Relaxed structures: amorphous Sb20Ge14Se50Te16

A learned potential made each cell by melting and quenching, and DFT then relaxed it at 0 K.

A cell of the glass, with its volume free (14 Ge, 20 Sb, 50 Se and 16 Te atoms), relaxed in r2SCAN+rVV10:
100
Lattice="14.7378 0 0 0 14.7378 0 0 0 14.7378" pbc="T T T"
Se 7.213 6.495 0.042
Se 4.2 8.184 0.309
Te 8.922 4.584 0.484
Sb 13.144 1.163 0.591
Sb 4.921 13.163 0.704
Se 1.686 10.695 1.207
Te 2.807 3.067 1.252
Se 6.372 1.846 1.404
Se 11.003 12.959 1.464
Se 0.409 14.612 1.664
Ge 8.667 12.638 1.819
Se 10.121 1.709 2.02
Se 8.632 10.276 2.012
Ge 3.677 9.717 2.07
Te 13.581 3.563 2.209
Sb 11.252 10.453 2.174
Sb 3.015 6.195 2.628
Se 5.337 11.318 2.557
Te 10.014 5.759 2.713
Ge 4.866 3.023 2.828
Ge 8.034 1.218 2.992
Se 5.421 5.328 3.078
Sb 1.226 1.739 3.31
Se 14.246 11.923 3.742
Se 7.818 13.698 3.753
Te 3.32 14.447 3.886
Se 3.346 8.447 4.038
Sb 12.869 14.173 4.114
Sb 10.429 3.365 4.27
Se 14.005 8.283 4.371
Se 1.765 4.885 4.55
Se 7.387 7.204 4.705
Se 10.908 10.622 4.751
Se 8.026 2.604 4.918
Te 4.609 1.776 5.118
Ge 13.224 10.403 5.218
Se 7.486 10.5 5.74
Te 14.716 0.533 5.991
Se 11.1 13.967 6.041
Se 13.627 4.746 6.092
Ge 14.119 7.072 6.403
Sb 9.01 8.378 6.373
Se 9.742 5.086 6.505
Sb 5.625 7.901 6.508
Ge 2.71 5.309 6.685
Se 2.314 10.837 6.759
Sb 4.503 12.21 6.79
Se 5.02 5.357 6.991
Se 7.3 13.931 7.055
Sb 12.224 1.2 7.305
Ge 11.814 5.286 7.56
Se 13.459 10.615 7.562
Te 1.648 7.468 7.664
Ge 7.57 11.664 7.802
Se 1.945 3.427 7.962
Se 12.41 7.56 7.972
Sb 0.68 12.283 8.099
Se 3.727 14.242 8.261
Se 7.475 7.591 8.352
Se 5.974 2.46 8.514
Se 9.47 1.274 8.697
Ge 5.985 0.144 8.802
Se 9.661 11.456 8.834
Se 5.588 11.044 8.925
Se 13.315 14.688 9.31
Sb 9.184 3.81 9.547
Ge 0.738 4.981 9.637
Se 11.822 4.138 9.655
Ge 3.937 3.352 9.754
Se 0.794 11.121 10.483
Te 2.219 1.171 10.552
Sb 9.015 9.599 10.59
Se 2.811 6.087 10.737
Se 11.659 9.359 10.67
Ge 8.853 0.616 10.902
Se 6.79 14.148 10.933
Se 0.425 2.949 11.184
Sb 12.406 1.117 11.442
Se 9.334 6.313 11.387
Sb 13.246 11.963 11.4
Se 5.945 8.459 11.706
Se 8.837 2.774 11.952
Te 14.078 6.953 12.092
Se 10.48 14.123 12.09
Sb 6.773 6.087 12.265
Se 8.719 11.167 12.59
Se 4.911 3.099 12.658
Ge 12.396 8.787 12.84
Te 14.283 14.264 12.855
Te 4.531 11.642 13.041
Te 3.306 1.188 13.142
Te 3.28 5.138 13.051
Sb 10.998 5.568 13.227
Sb 6.713 9.957 13.746
Se 13.506 10.692 13.713
Sb 2.139 9.305 13.782
Te 14.443 3.397 14.234
Se 10.884 7.888 14.415
Te 0.549 7.001 14.554
Se 7.445 13.435 14.697

A cell of the glass, with its volume free (14 Ge, 20 Sb, 50 Se and 16 Te atoms), relaxed in r2SCAN+rVV10:
100
Lattice="14.7237 0 0 0 14.7237 0 0 0 14.7237" pbc="T T T"
Te 9.549 12.274 0.25
Sb 9.082 2.623 0.805
Se 10.27 8.251 0.937
Sb 13.42 8.156 1.199
Te 13.951 11.883 1.161
Sb 5.408 12.046 1.384
Sb 5.091 4.49 1.655
Se 13.243 5.659 1.853
Se 4.262 6.959 2.052
Se 2.892 12.385 2.063
Se 10.152 0.693 2.201
Se 1.193 8.46 2.202
Te 6.044 1.022 2.314
Se 13.937 2.288 2.328
Se 7.499 5.27 2.277
Te 10.25 11.675 2.874
Sb 1.238 3.733 2.99
Se 7.296 9.241 3.143
Ge 6.314 7.142 3.185
Sb 0.337 0.131 3.334
Se 12.612 9.276 3.438
Sb 0.233 10.493 3.446
Ge 8.258 0.41 3.576
Se 2.269 1.676 4.262
Se 3.459 9.762 4.343
Se 11.482 3.83 4.388
Se 9.872 6.934 4.4
Te 8.14 12.643 4.361
Sb 12.973 6.051 4.48
Te 4.44 4.406 4.944
Se 13.006 0.216 5.039
Sb 5.445 1.732 5.033
Sb 2.294 7.41 5.139
Se 0.495 4.807 5.268
Se 8.07 1.917 5.433
Se 6.085 6.397 5.499
Te 8.373 8.634 5.636
Se 1.324 12.979 5.875
Sb 9.842 5.026 6.195
Sb 5.046 10.526 6.187
Se 4.933 13.197 6.154
Se 0.201 8.442 6.394
Te 12.553 11.181 6.626
Ge 13.84 13.47 6.671
Sb 13.008 3.131 6.89
Se 12.066 5.523 7.471
Se 3.181 6.692 7.55
Se 2.733 1.612 7.657
Se 10.96 1.621 7.727
Sb 2.913 13.645 7.82
Se 3.068 10.419 7.882
Te 7.027 3.898 8.246
Te 9.784 12.551 8.206
Te 9.215 7.396 8.269
Sb 0.763 6.907 8.417
Te 6.465 1.122 8.521
Sb 6.485 7.045 8.708
Se 14.067 14.214 8.901
Ge 12.884 10.681 9.18
Se 6.643 9.856 9.264
Sb 7.309 12.654 9.434
Ge 12.503 1.295 9.48
Se 12.591 8.328 9.534
Se 13.793 3.222 9.583
Ge 4.388 10.22 9.842
Ge 3.069 1.891 9.979
Te 0.48 11.31 10.188
Se 11.067 11.755 10.318
Te 3.29 4.469 10.423
Ge 1.276 8.759 10.371
Se 5.244 1.062 10.721
Te 9.998 4.238 10.745
Se 4.146 12.294 10.99
Se 1.474 0.557 11.142
Sb 7.213 3.963 11.086
Se 6.661 6.513 11.228
Se 3.551 8.493 11.172
Se 11.693 0.504 11.573
Ge 12.886 8.348 11.93
Se 7.956 12.37 11.889
Se 8.879 8.772 12.347
Ge 10.453 2.349 12.446
Se 0.424 7.952 12.449
Ge 5.728 12.034 12.755
Se 12.136 6.363 12.913
Se 12.319 10.427 12.945
Ge 3.765 4.349 12.995
Te 0.248 3.843 13.109
Se 8.443 1.383 13.305
Ge 1.605 1.605 13.253
Sb 9.625 6.639 13.631
Se 3.874 2.079 13.728
Se 5.768 5.214 13.873
Ge 10.173 9.927 13.967
Se 5.397 10.202 14.199
Se 5.33 13.841 14.212
Se 1.98 5.246 14.315
Se 11.391 3.233 14.465
Sb 1.642 12.434 14.523
Se 0.541 0.079 14.7

A cell of the glass, with its volume free (14 Ge, 20 Sb, 50 Se and 16 Te atoms), relaxed in r2SCAN+rVV10:
100
Lattice="14.6836 0 0 0 14.6836 0 0 0 14.6836" pbc="T T T"
Se 7.95 7.686 0.059
Se 1.516 0.249 0.204
Se 6.306 10.992 0.181
Se 13.886 11.948 0.304
Sb 3.935 1.246 0.392
Se 11.751 7.943 0.507
Ge 8.938 1.184 1.075
Sb 9.829 6.258 1.2
Ge 1.427 4.434 1.347
Se 3.635 5.309 1.387
Ge 11.026 2.505 1.464
Se 6.983 2.533 1.562
Se 12.983 1.283 2.048
Te 14.061 5.666 2.36
Se 4.547 14.188 2.359
Se 5.253 8.657 2.567
Se 8.506 14.139 2.693
Se 1.56 2.618 2.905
Sb 10.444 9.865 2.87
Ge 6.486 0.672 3.004
Sb 3.763 10.707 3.266
Se 10.733 3.832 3.382
Se 9.509 7.542 3.447
Se 0.819 12.76 3.352
Sb 3.946 4.045 3.649
Se 6.518 5.399 3.655
Sb 13.443 3.257 3.777
Te 13.226 9.615 3.776
Se 11.643 13.31 4.173
Ge 5.155 7.225 4.438
Se 8.868 10.585 4.776
Se 3.061 6.174 4.934
Se 5.327 11.972 4.991
Sb 2.21 14.299 5.136
Se 5.999 1.482 5.178
Sb 13.79 12.112 5.166
Se 2.668 9.572 5.361
Se 14.525 0.576 5.682
Sb 7.422 3.643 5.718
Te 14.458 7.382 5.664
Ge 10.154 12.336 5.721
Te 11.72 6.893 6.09
Se 6.142 8.201 6.367
Ge 4.765 10.119 6.382
Se 0.273 4.848 6.731
Se 8.741 13.822 6.865
Se 11.513 3.056 7.136
Se 5.536 4.741 7.113
Se 1.917 12.486 7.088
Te 3.148 1.735 7.283
Te 11.408 10.918 7.54
Ge 12.766 5.046 7.565
Sb 0.466 1.555 8.024
Te 14.675 8.985 8.018
Se 9.257 5.808 8.218
Se 7.833 2.192 8.277
Sb 4.56 13.284 8.329
Se 12.114 0.312 8.488
Ge 9.813 3.529 8.749
Se 4.816 10.632 8.662
Sb 8.392 12.04 8.832
Ge 0.922 13.709 8.914
Ge 6.135 3.765 9.19
Sb 2.364 8.025 9.273
Ge 12.001 12.767 9.286
Sb 10.967 7.352 9.795
Se 12.851 5.592 9.855
Se 14.153 12.105 10.031
Se 6.63 13.54 10.043
Te 4.074 2.613 10.339
Te 2.908 13.691 10.591
Ge 12.214 1.355 10.692
Se 10.087 12.841 10.703
Te 7.482 5.284 10.827
Se 10.304 2.849 10.957
Se 14.188 2.628 11.075
Se 1.528 6.313 11.105
Se 2.065 9.873 11.088
Te 7.571 9.654 11.306
Te 13.143 9.106 11.681
Sb 6.997 1.215 12.073
Se 10.284 6.366 12.08
Se 12.361 14.567 12.487
Ge 2.144 8.018 12.653
Sb 4.585 10.663 12.905
Te 4.02 3.942 12.951
Sb 9.625 8.741 13.106
Te 8.026 11.717 13.129
Te 6.825 3.977 13.242
Se 4.406 8.058 13.313
Sb 1.066 12.863 13.348
Se 5.138 14.523 13.264
Sb 13.354 6.802 13.418
Te 12.136 11.097 13.374
Se 9.04 0.403 13.527
Sb 13.752 2.031 13.66
Se 1.001 4.151 13.734
Se 11.563 3.634 14.126
Se 0.729 8.029 14.548
Se 2.623 11.189 14.544

A cell of the glass, with its volume free (14 Ge, 20 Sb, 50 Se and 16 Te atoms), relaxed in r2SCAN+rVV10:
100
Lattice="14.695 0 0 0 14.695 0 0 0 14.695" pbc="T T T"
Sb 11.246 10.006 0.017
Se 1.805 11.906 0.014
Se 10.37 12.435 0.053
Se 5.551 4.404 0.419
Sb 4.032 6.505 0.536
Se 1.908 2.608 0.58
Se 1.108 8.426 0.585
Te 11.831 1.246 0.683
Te 9.064 1.372 0.794
Sb 4.913 10.238 0.762
Se 9.122 8.935 1.207
Ge 12.069 6.14 1.294
Se 6.096 7.922 1.392
Se 10.179 4.763 1.589
Te 6.823 12.194 1.591
Ge 5.213 14.299 1.558
Se 14.246 5.316 1.687
Ge 1.63 10.352 1.882
Sb 11.938 13.403 1.878
Se 6.393 1.434 2.536
Se 3.036 14.255 2.54
Sb 4.635 3.432 2.706
Se 3.087 6.189 2.994
Se 12.305 7.737 3.011
Se 3.657 10.308 3.054
Ge 10.217 8.864 3.265
Se 14.519 10.206 3.369
Se 0.018 2.947 3.607
Te 14.655 0.355 3.956
Te 6.702 4.794 4.132
Te 10.019 13.642 4.072
Sb 5.208 7.217 4.159
Se 11.004 10.895 4.223
Te 11.65 2.923 4.511
Te 9.13 1.726 4.64
Sb 0.244 12.223 4.921
Ge 3.635 14.258 4.88
Se 6.067 14.191 5.032
Se 9.034 7.867 5.076
Ge 1.057 3.209 5.7
Te 3.456 2.07 5.779
Sb 12.589 0.803 6.101
Se 1.081 5.553 6.094
Se 6.995 10.53 6.053
Te 2.794 12.098 6.112
Se 12.851 8.134 6.523
Sb 9.541 10.004 6.523
Te 4.497 5.964 6.817
Se 1.813 9.097 6.759
Ge 6.607 12.748 6.846
Se 13.446 11.679 6.923
Sb 13.326 5.658 7.214
Ge 8.756 1.158 7.304
Se 8.652 5.085 7.292
Se 14.31 2.333 7.4
Se 8.779 13.46 7.581
Sb 6.99 7.081 8.137
Sb 14.339 9.533 8.145
Te 6.482 1.935 8.244
Te 10.855 2.004 8.501
Se 4.869 12.958 8.461
Sb 2.991 7.653 8.605
Te 0.459 14.343 8.717
Te 3.147 3.145 8.9
Te 10.458 6.043 8.9
Se 9.465 8.356 9.047
Se 5.015 9.314 9.023
Se 14.054 6.525 9.629
Sb 7.992 3.704 9.914
Se 1.185 12.252 10.076
Se 11.908 12.372 10.122
Ge 1.548 1.491 10.197
Se 7.91 11.303 10.163
Se 6.445 5.769 10.316
Sb 6.356 13.356 10.555
Se 2.991 4.872 10.795
Ge 0.632 4.996 10.95
Se 14.377 2.832 11.021
Sb 11.926 0.106 11.102
Ge 4.731 9.8 11.361
Ge 13.896 12.152 11.409
Se 2.557 8.87 11.733
Se 9.419 14.514 11.838
Se 2.592 0.338 11.929
Se 4.659 12.045 12.105
Se 6.952 2.851 12.252
Se 10.143 9.485 12.435
Se 13.825 9.956 12.381
Se 10.728 3.486 12.511
Se 6.42 8.697 12.605
Sb 7.978 10.849 12.712
Ge 8.995 1.883 12.926
Se 13.606 13.873 12.983
Se 0.596 5.936 13.112
Sb 3.662 2.305 13.303
Ge 1.251 9.938 13.455
Se 11.828 6.709 13.693
Sb 9.55 5.438 13.837
Se 5.033 0.122 13.97
Sb 14.458 3.762 14.279

A cell of the glass, with its volume free (14 Ge, 20 Sb, 50 Se and 16 Te atoms), relaxed in r2SCAN+rVV10:
100
Lattice="14.8406 0 0 0 14.8406 0 0 0 14.8406" pbc="T T T"
Se 6.84 4.621 0.503
Te 11.907 1.454 0.68
Se 3.844 7.902 0.903
Se 9.67 13.181 0.984
Te 10.414 3.707 1.144
Se 12.321 7.802 1.122
Te 0.845 11.636 1.182
Se 8.518 9.38 1.251
Te 2.9 1.275 1.423
Sb 12.887 5.163 1.403
Sb 1.424 8.303 1.973
Te 7.275 0.721 2.099
Sb 6.111 9.982 2.195
Se 1.165 5.714 2.366
Se 12.599 11.329 2.396
Sb 10.246 12.065 3.329
Te 5.659 2.497 3.535
Ge 12.31 7.983 3.482
Te 1.978 12.398 3.572
Se 0.179 14.275 3.573
Te 14.208 2.831 3.936
Sb 1.751 1.429 4.03
Se 12.284 5.637 3.956
Sb 8.988 6.779 4.032
Se 6.825 11.873 3.958
Se 3.313 9.427 4.167
Te 6.317 7.958 4.446
Se 10.8 14.421 4.399
Se 10.401 8.855 4.572
Se 14.174 8.722 4.744
Sb 13.827 11.315 4.726
Sb 0.533 5.258 4.84
Se 3.048 4.348 5.006
Sb 7.835 2.397 5.404
Ge 6.577 10.33 5.733
Se 7.265 0.047 6.427
Ge 3.007 9.842 6.438
Se 11.724 11.235 6.36
Se 11.107 2.527 6.532
Ge 11.699 13.587 6.472
Te 9.036 5.865 6.696
Se 13.789 14.616 6.948
Se 3.48 0.924 7.034
Sb 11.759 4.992 6.975
Ge 2.791 3.214 7.059
Se 8.521 10.292 7.093
Se 1.065 11.074 7.184
Se 4.875 11.096 7.19
Se 6.454 3.505 7.328
Ge 5.743 1.281 7.737
Se 0.45 3.289 7.678
Se 2.717 7.987 7.945
Se 10.492 14.259 8.408
Sb 12.34 1.275 8.507
Se 6.366 7.108 8.511
Se 13.806 7.656 8.591
Ge 0.746 9.164 8.623
Se 3.697 4.381 8.901
Ge 7.839 8.939 8.94
Ge 1.455 4.11 9.718
Se 9.137 2.247 9.824
Te 11.899 4.908 9.798
Se 9.912 8.327 9.911
Se 5.526 0.665 10.046
Sb 9.121 4.885 10.038
Se 12.213 11.75 10.206
Se 6.506 10.181 10.436
Te 0.57 6.431 10.545
Sb 5.016 8.053 10.532
Se 0.865 10.023 10.912
Se 1.533 2.131 11.056
Se 3.959 11.823 11.095
Ge 7.248 1.933 11.157
Se 5.942 3.894 11.538
Ge 13.393 10.244 11.624
Se 13.555 0.302 11.884
Te 2.993 5.768 12.223
Sb 5.932 13.083 12.205
Te 12.409 7.954 12.322
Sb 11.808 13.18 12.364
Sb 9.605 8.463 12.509
Sb 2.229 13.2 12.519
Se 9.489 5.089 12.624
Se 9.434 11.116 12.629
Sb 12.011 2.215 12.805
Se 6.443 7.489 12.77
Se 13.854 4.059 13.115
Ge 7.145 5.239 13.099
Se 8.041 0.998 13.195
Se 4.222 14.784 13.151
Ge 1.001 2.747 13.288
Sb 2.854 8.536 13.429
Se 13.491 11.593 13.588
Se 0.486 8.185 14.297
Se 2.848 11.502 14.441
Te 2.902 4.059 14.458
Te 0.73 0.515 14.665
Sb 6.195 2.07 14.75
Se 6.178 11.943 14.691
Ge 8.484 11.381 14.793

A cell of the glass, with its volume free (14 Ge, 20 Sb, 50 Se and 16 Te atoms), relaxed in r2SCAN+rVV10:
100
Lattice="14.7174 0 0 0 14.7174 0 0 0 14.7174" pbc="T T T"
Se 2.289 4.28 0.073
Se 2.062 0.244 0.263
Sb 7.957 2.602 0.282
Se 13.822 6.009 0.29
Se 2.55 7.684 0.605
Se 12.797 13.011 0.561
Se 3.353 11.51 0.841
Se 10.273 4.518 1.021
Ge 5.799 11.431 1.007
Ge 12.637 7.871 1.098
Ge 10.953 14.386 1.222
Sb 4.444 0.501 1.387
Se 14.043 9.706 1.593
Se 6.619 4.814 1.741
Se 9.295 12.978 2.186
Sb 12.521 4.664 2.317
Sb 10.92 10.973 2.298
Se 7.595 1.156 2.384
Sb 8.844 6.252 2.426
Ge 1.267 8.585 2.387
Sb 14.676 1.02 2.645
Se 3.903 2.451 2.97
Se 12.046 0.626 3.134
Se 0.862 13.383 3.055
Se 11.833 7.047 3.218
Se 6.066 12.37 3.248
Se 5.506 8.501 3.357
Sb 6.343 3.09 3.75
Se 1.011 6.68 3.785
Se 9.139 9.65 3.936
Se 1.999 10.146 4.034
Ge 6.835 10.349 4.148
Te 10.525 2.99 4.359
Se 12.358 11.528 4.359
Se 4.437 5.356 4.939
Te 9.035 5.305 5.097
Se 0.07 1.492 5.229
Ge 4.992 7.576 5.48
Ge 1.355 8.348 5.478
Sb 10.175 12.042 5.645
Se 6.008 0.176 5.659
Sb 0.318 13.632 5.651
Se 2.926 13.495 5.936
Se 13.487 4.84 6.117
Te 8.324 0.341 6.719
Sb 12.176 2.605 6.692
Te 6.373 10.663 6.685
Se 2.918 2.62 6.787
Te 13.845 8.65 6.844
Te 7.09 8.022 6.988
Se 3.188 8.188 6.976
Se 11.512 13.936 7.127
Ge 4.98 1.591 7.309
Sb 4.182 4.77 7.503
Se 10.563 10.321 7.556
Se 6.436 3.405 7.686
Ge 13.699 6.271 7.987
Se 9.952 3.219 8.053
Ge 2.834 13.797 8.272
Se 0.743 0.208 8.566
Te 7.898 13.181 8.772
Se 13.876 11.713 8.927
Sb 10.958 12.377 9.096
Se 11.654 6.395 9.211
Se 2.922 11.607 9.226
Se 4.664 0.255 9.253
Se 0.933 5.722 9.306
Ge 11.272 4.051 9.764
Se 13.326 2.927 10.038
Sb 7.801 6.273 10.059
Se 5.422 7.269 10.379
Sb 14.115 9.567 10.451
Sb 0.24 13.334 10.7
Se 11.553 9.536 10.786
Se 6.346 10.989 10.816
Te 3.857 4.093 11.101
Te 8.523 14.473 11.23
Te 7.366 3.766 11.333
Te 2.195 1.917 11.384
Sb 4.057 12.007 11.548
Se 12.713 14.377 11.482
Te 0.432 6.272 11.714
Se 8.638 7.799 11.993
Te 10.064 4.011 12.078
Se 2.938 9.698 12.077
Sb 11.17 7.377 12.259
Sb 13.279 4.159 12.396
Sb 7.968 12.015 12.604
Se 5.277 6.878 12.753
Te 14.511 10.981 12.888
Sb 11.985 12.268 12.89
Te 5.423 1.762 13.745
Ge 4.541 4.448 13.76
Ge 1.562 2.298 13.86
Se 13.889 2.283 14.079
Se 10.11 0.9 14.15
Se 6.381 13.257 14.213
Ge 3.684 9.526 14.348
Te 6.231 8.992 14.402
Se 10.856 8.745 14.519
